Relaxed point defects in Ca5Al2Si2N8 (Pbcn)

Each is one defect in a periodic cell, named by the atoms that it adds and removes. Nearby atoms may have rearranged, and its site needn't be the most stable one. Unless it was free, the lattice is the bulk crystal's, which may come from another functional.

As in place of one Si atom (Al16AsCa40N64Si15, charge -3), relaxed in HSE06:
136
Lattice="9.2255 -6.1406 0 9.2255 6.1406 0 0 0 15.4479" pbc="T T T"
N 10.529 -3.161 0.042
N 3.307 -0.062 0.074
N 12.553 -0.069 0.085
N 10.529 2.988 0.083
Si 9.167 -3.616 1.064
Ca 10.527 -0.769 1.134
Si 13.912 -0.556 1.097
Si 4.661 -0.543 1.09
Si 9.164 2.51 1.092
Ca 12.526 -3.826 1.179
Ca 1.302 -0.731 1.203
Ca 12.538 2.309 1.175
N 8.799 -5.239 1.386
N 5.022 -2.175 1.358
N 14.279 -2.187 1.378
N 8.798 0.884 1.388
Ca 6.446 -4.072 1.606
Ca 7.389 -1.02 1.605
Ca 16.636 -0.992 1.648
Ca 6.436 2.055 1.63
N 9.06 -2.538 2.397
N 4.766 0.477 2.486
N 14.065 0.467 2.483
N 9.051 3.533 2.482
N 11.41 -0.826 3.437
N 11.739 -3.89 3.515
N 2.115 -0.878 3.544
Al 10.56 -2.451 3.626
Al 12.559 0.56 3.649
N 11.785 2.225 3.593
Al 10.569 3.597 3.649
Al 3.246 0.573 3.683
Ca 4.656 -2.187 3.853
Ca 13.783 -2.209 3.873
Ca 9.295 0.713 3.889
Ca 9.209 -5.182 3.987
N 6.638 -3.808 3.983
Al 7.937 -2.47 4.052
N 7.119 -0.799 4.069
N 16.415 -0.821 4.113
Al 5.925 0.579 4.063
Al 15.234 0.594 4.07
N 6.633 2.276 4.12
Al 7.89 3.612 4.058
N 9.456 -2.435 5.111
N 4.417 0.463 5.237
N 13.722 0.471 5.239
N 9.399 3.46 5.219
Ca 11.687 -3.981 6.136
Ca 1.893 -1.12 6.075
Ca 12.015 1.986 6.124
N 9.944 -5.444 6.248
N 4.177 -2.188 6.326
N 13.369 -2.187 6.291
Ca 10.975 -1.147 6.256
N 9.681 0.844 6.332
Ca 7.956 -0.845 6.525
Ca 5.883 -3.799 6.562
Si 4.543 -0.552 6.645
Si 13.754 -0.58 6.637
Ca 5.811 2.281 6.573
Si 9.294 2.458 6.636
Ca 7.868 5.206 6.587
As 8.447 -4.556 6.866
N 5.916 -0.082 7.641
N 7.885 -2.928 7.696
N 15.081 -0.236 7.72
N 7.935 2.92 7.655
N 12.541 0.138 7.799
N 10.527 3.12 7.815
N 3.34 0.052 7.852
N 10.711 -2.869 8.067
Ca 1.242 0.815 8.739
Si 9.234 -2.478 8.787
Si 4.691 0.555 8.832
Si 13.906 0.553 8.823
Si 9.173 3.59 8.834
Ca 12.64 -2.277 8.926
Ca 10.533 0.728 8.898
Ca 12.551 3.846 8.867
N 14.278 2.185 9.125
N 8.8 -0.841 9.183
N 5.092 2.175 9.155
N 8.786 5.186 9.194
Ca 6.491 -2.03 9.346
Ca 7.418 1.02 9.301
Ca 16.632 1.008 9.359
Ca 6.461 4.097 9.357
N 9.015 -3.49 10.24
N 4.802 -0.452 10.247
N 9.069 2.558 10.233
N 14.014 -0.417 10.269
Al 10.568 -3.616 11.338
N 2.074 0.832 11.349
N 11.773 3.901 11.334
N 11.801 -2.244 11.393
Al 12.512 -0.556 11.423
Al 3.274 -0.547 11.384
N 11.321 0.835 11.364
Al 10.574 2.511 11.397
Ca 9.221 -0.877 11.572
Ca 4.616 2.202 11.597
Ca 13.838 2.207 11.576
Ca 9.265 5.32 11.569
Al 7.89 -3.617 11.793
Al 5.954 -0.553 11.805
Al 15.189 -0.55 11.816
Al 7.894 2.511 11.794
N 6.671 -2.241 11.901
N 7.148 0.836 11.904
N 16.385 0.834 11.913
N 6.69 3.899 11.873
N 9.41 -3.516 12.942
N 13.68 -0.458 12.984
N 4.436 -0.446 12.967
N 9.408 2.622 12.964
Ca 12.026 -2.04 13.849
Ca 1.824 1.056 13.831
Ca 11.054 1.04 13.852
Ca 12.021 4.122 13.861
N 9.661 -0.866 14.042
N 4.195 2.208 14.042
N 13.406 2.2 14.044
N 9.67 5.271 14.045
Si 9.291 -2.498 14.332
Ca 5.906 -2.297 14.298
Ca 7.931 0.773 14.301
Ca 17.162 0.776 14.304
Ca 5.916 3.85 14.316
Si 4.548 0.585 14.36
Si 13.785 0.578 14.367
Si 9.297 3.65 14.361
N 7.926 -2.983 15.322
N 5.905 0.115 15.37
N 15.146 0.098 15.365
N 7.936 3.169 15.363

One interstitial Ag atom (AgAl16Ca40N64Si16), relaxed in r2SCAN with the lattice free:
137
Lattice="9.2737 6.1541 0.0028 -9.2704 6.1491 -0.0087 0.0145 18.4474 15.5067" pbc="T T T"
N 3.321 6.068 0.044
N 1.312 3.048 0.063
N -5.934 6.112 0.076
N 1.304 9.139 0.071
Ca 1.343 11.469 1.047
Si -0.049 2.529 1.056
Si -4.57 5.605 1.077
Si 4.671 5.59 1.078
Ca -5.946 8.484 1.142
Si -0.062 8.673 1.095
Ca 1.302 5.402 1.152
Ca 3.322 8.452 1.157
N 5.038 10.119 1.345
N -0.342 13.174 1.301
N -0.443 7.045 1.401
N -4.218 10.111 1.376
Ca 6.438 8.216 1.543
Ca -1.839 5.126 1.61
Ca -2.8 8.212 1.609
Ca -1.821 11.293 1.581
N -0.15 3.496 2.5
N -4.416 6.604 2.501
N 4.704 6.642 2.46
N -0.16 9.712 2.499
N 2.518 8.408 3.625
N -7.232 11.483 3.577
N 2.153 11.471 3.588
Ca 0.491 13.17 3.554
N 2.533 14.514 3.591
Al 3.223 6.713 3.666
Al -7.923 9.803 3.673
Al 1.339 9.804 3.68
Al 3.38 12.86 3.681
Ca -0.019 7.026 3.878
Ca -4.555 10.114 3.877
Ca 4.625 10.081 3.855
N -2.735 14.688 3.898
N -2.265 11.427 3.975
Al -3.433 12.903 3.995
Al -1.349 15.94 4.031
N -2.535 8.403 4.148
Al -1.365 9.819 4.062
N 7.251 11.505 4.14
Al 6.028 12.865 4.087
N -4.877 12.742 5.235
N 0.14 9.719 5.268
N 4.505 12.772 5.259
Ag -1.444 13.372 5.306
N 0.183 15.869 5.251
Ca -6.473 14.345 6.128
Ca 1.862 17.441 6.133
Ca 1.857 11.273 6.163
Ca 2.826 14.357 6.16
N 4.214 16.255 6.346
N 0.462 19.34 6.336
N 0.597 13.226 6.441
N -5.102 16.278 6.351
Ca 5.949 14.608 6.612
Ca -1.281 17.698 6.582
Si 0.072 8.653 6.667
Si -4.69 11.733 6.658
Si 4.586 11.747 6.67
Si 0.08 14.865 6.687
Ca -1.244 11.345 6.849
Ca -3.409 14.678 6.75
N -3.345 12.148 7.723
N 7.992 15.237 7.726
N -1.274 15.367 7.722
N -3.314 18.361 7.676
N -7.962 15.476 7.835
N 1.325 15.545 7.85
N 3.348 18.564 7.842
N 3.36 12.41 7.851
Ca 1.339 13.105 8.918
Si -0.032 16.004 8.879
Ca -5.93 16.164 8.914
Ca 3.354 16.177 8.913
Si -4.549 19.032 8.853
Si 4.712 19.014 8.867
Ca 1.333 19.233 8.924
Si -0.032 22.074 8.887
N -4.178 14.506 9.147
N -0.416 11.414 9.168
N 5.085 14.516 9.169
N -0.404 17.63 9.211
Ca -1.807 13.365 9.354
Ca -2.768 16.444 9.396
Ca 6.462 16.408 9.427
Ca -1.812 19.5 9.38
N -0.143 14.95 10.267
N -4.437 18.017 10.263
N 4.815 18.024 10.291
N -0.145 21.071 10.285
Al 1.366 14.841 11.438
N 2.576 16.226 11.387
Al -5.959 17.912 11.426
N -7.163 19.303 11.362
N 2.106 19.304 11.39
Al 1.37 20.99 11.447
N 2.575 22.379 11.358
Al 3.309 17.916 11.453
Ca 0.034 17.624 11.643
Ca -4.636 20.669 11.632
Ca 4.651 20.687 11.631
Ca 0.016 23.777 11.631
Al -3.269 17.916 11.842
Al -1.326 20.99 11.849
Al 7.95 20.996 11.834
Al -3.271 24.074 11.838
N -2.533 16.227 11.902
N -2.064 19.304 11.917
N 7.21 19.308 11.887
N -2.531 22.383 11.898
N 0.192 21.096 13.009
N -4.783 24.163 13.013
N 4.486 24.166 12.996
N 0.189 27.229 12.999
Ca 1.846 19.518 13.917
Ca -6.434 22.569 13.883
Ca 2.825 22.591 13.896
Ca 1.847 25.656 13.894
N 0.471 17.577 14.106
N -5.051 20.664 14.094
N 4.218 20.68 14.094
N 0.435 23.765 14.085
Ca -1.283 19.222 14.346
Ca -3.318 22.319 14.339
Ca -1.293 25.396 14.347
Si 0.08 22.135 14.399
Ca 5.956 22.31 14.353
Si -4.678 25.202 14.404
Si 4.587 25.186 14.401
Si 0.083 28.251 14.398
N -1.282 21.643 15.418
N -3.316 24.722 15.419
N 5.944 24.705 15.426
N -1.28 27.787 15.421

One N vacancy (Al16Ca40N63Si16, net moment 1 μB), relaxed in r2SCAN:
135
Lattice="9.2255 -6.1406 0 9.2255 6.1406 0 18.451 0 15.4479" pbc="T T T"
N 10.523 -3.169 0.077
N 3.314 -0.086 0.083
N 12.537 -0.101 0.081
N 10.526 2.978 0.08
Si 9.164 -3.652 1.089
Si 4.672 -0.581 1.093
Si 13.896 -0.593 1.09
Si 9.167 2.486 1.089
Ca 12.536 -3.86 1.158
Ca 10.525 -0.791 1.161
Ca 12.532 2.282 1.164
Ca 10.534 5.359 1.166
N 5.035 -2.214 1.381
N 14.268 -2.222 1.392
N 8.802 0.855 1.392
N 18.025 0.857 1.401
Ca 7.402 -1.05 1.6
Ca 16.631 -1.052 1.595
Ca 6.438 2.019 1.604
Ca 15.647 2.018 1.586
N 9.059 -2.629 2.487
N 4.797 0.431 2.501
N 14.003 0.417 2.497
N 9.053 3.506 2.492
N 11.782 -3.922 3.58
N 11.287 -0.865 3.627
N 20.551 -0.877 3.586
N 11.762 2.201 3.606
Al 10.562 -2.556 3.665
Al 12.497 0.517 3.673
Al 21.73 0.528 3.675
Al 10.568 3.593 3.652
Ca 18.416 0.864 3.839
Ca 13.815 -2.24 3.858
Ca 9.239 0.833 3.864
Ca 13.859 3.897 3.853
Al 17.106 3.603 4.049
N 15.906 -3.9 4.13
Al 17.12 -2.522 4.064
N 7.181 -0.836 4.134
N 16.421 -0.815 4.132
Al 5.963 0.543 4.066
Al 15.18 0.545 4.054
N 15.861 2.256 4.053
N 18.634 -2.624 5.23
N 13.682 0.423 5.232
N 22.907 0.441 5.238
N 18.611 3.399 5.222
Ca 20.39 -1.174 6.107
Ca 11.004 -1.099 6.15
Ca 12.044 1.977 6.139
Ca 21.229 2.032 6.127
N 13.383 -2.225 6.325
N 22.659 -2.213 6.333
N 9.662 0.853 6.32
Ca 15.136 -3.84 6.568
Si 18.521 -3.658 6.625
Ca 17.156 -0.751 6.56
Si 13.77 -0.601 6.634
Si 23.029 -0.578 6.639
Ca 15.188 2.267 6.567
Si 18.331 2.358 6.631
Ca 17.139 5.363 6.575
N 17.164 -3.157 7.639
N 15.129 -0.133 7.656
N 24.374 -0.075 7.659
N 17.088 3.116 7.693
N 19.769 -3.005 7.797
N 12.532 0.058 7.801
N 21.769 0.073 7.801
N 19.698 3.02 7.796
Si 18.409 -2.487 8.794
Si 13.894 0.547 8.818
Si 23.126 0.576 8.818
Si 18.387 3.645 8.808
Ca 19.781 -5.348 8.89
Ca 21.771 -2.305 8.895
Ca 21.731 3.825 8.882
Ca 19.81 0.785 8.96
N 18.069 -0.838 9.053
N 27.333 -0.846 9.129
N 14.256 2.179 9.12
N 23.479 2.211 9.12
Ca 15.658 -2.037 9.318
Ca 24.871 -2.036 9.334
Ca 25.882 1.036 9.321
Ca 16.634 1.052 9.302
N 18.284 -3.479 10.218
N 13.999 -0.47 10.222
N 23.23 -0.441 10.223
N 18.27 2.629 10.225
N 20.999 -2.233 11.328
N 20.52 0.838 11.334
N 29.753 0.842 11.33
N 20.983 3.903 11.333
Al 19.792 -3.613 11.394
Al 30.946 -0.554 11.392
Al 21.728 -0.548 11.399
Al 19.777 2.523 11.403
Ca 23.058 -3.937 11.592
Ca 18.441 -0.861 11.584
Ca 27.696 -0.858 11.579
Ca 23.06 2.223 11.586
Al 26.329 -3.622 11.782
Al 15.172 -0.556 11.781
Al 24.404 -0.548 11.787
N 16.381 0.825 11.837
N 25.617 0.831 11.837
Al 26.34 2.522 11.783
N 25.137 3.904 11.848
N 25.122 -2.241 11.854
N 27.837 -3.53 12.959
N 32.116 -0.454 12.956
N 22.895 -0.449 12.959
N 27.848 2.618 12.955
Ca 21.246 -2.033 13.859
Ca 30.468 -2.034 13.857
Ca 20.271 1.036 13.856
Ca 29.497 1.036 13.853
N 18.877 -0.871 14.048
N 28.106 -0.875 14.054
N 22.636 2.202 14.05
N 31.86 2.194 14.058
Ca 26.372 -5.374 14.286
Ca 24.362 -2.301 14.293
Ca 26.377 0.764 14.29
Ca 24.366 3.835 14.293
Si 27.733 -2.504 14.357
Si 23.006 0.574 14.36
Si 32.228 0.564 14.36
Si 27.737 3.639 14.357
N 26.374 -2.992 15.369
N 24.364 0.084 15.37
N 33.588 0.073 15.369
N 26.378 3.149 15.368
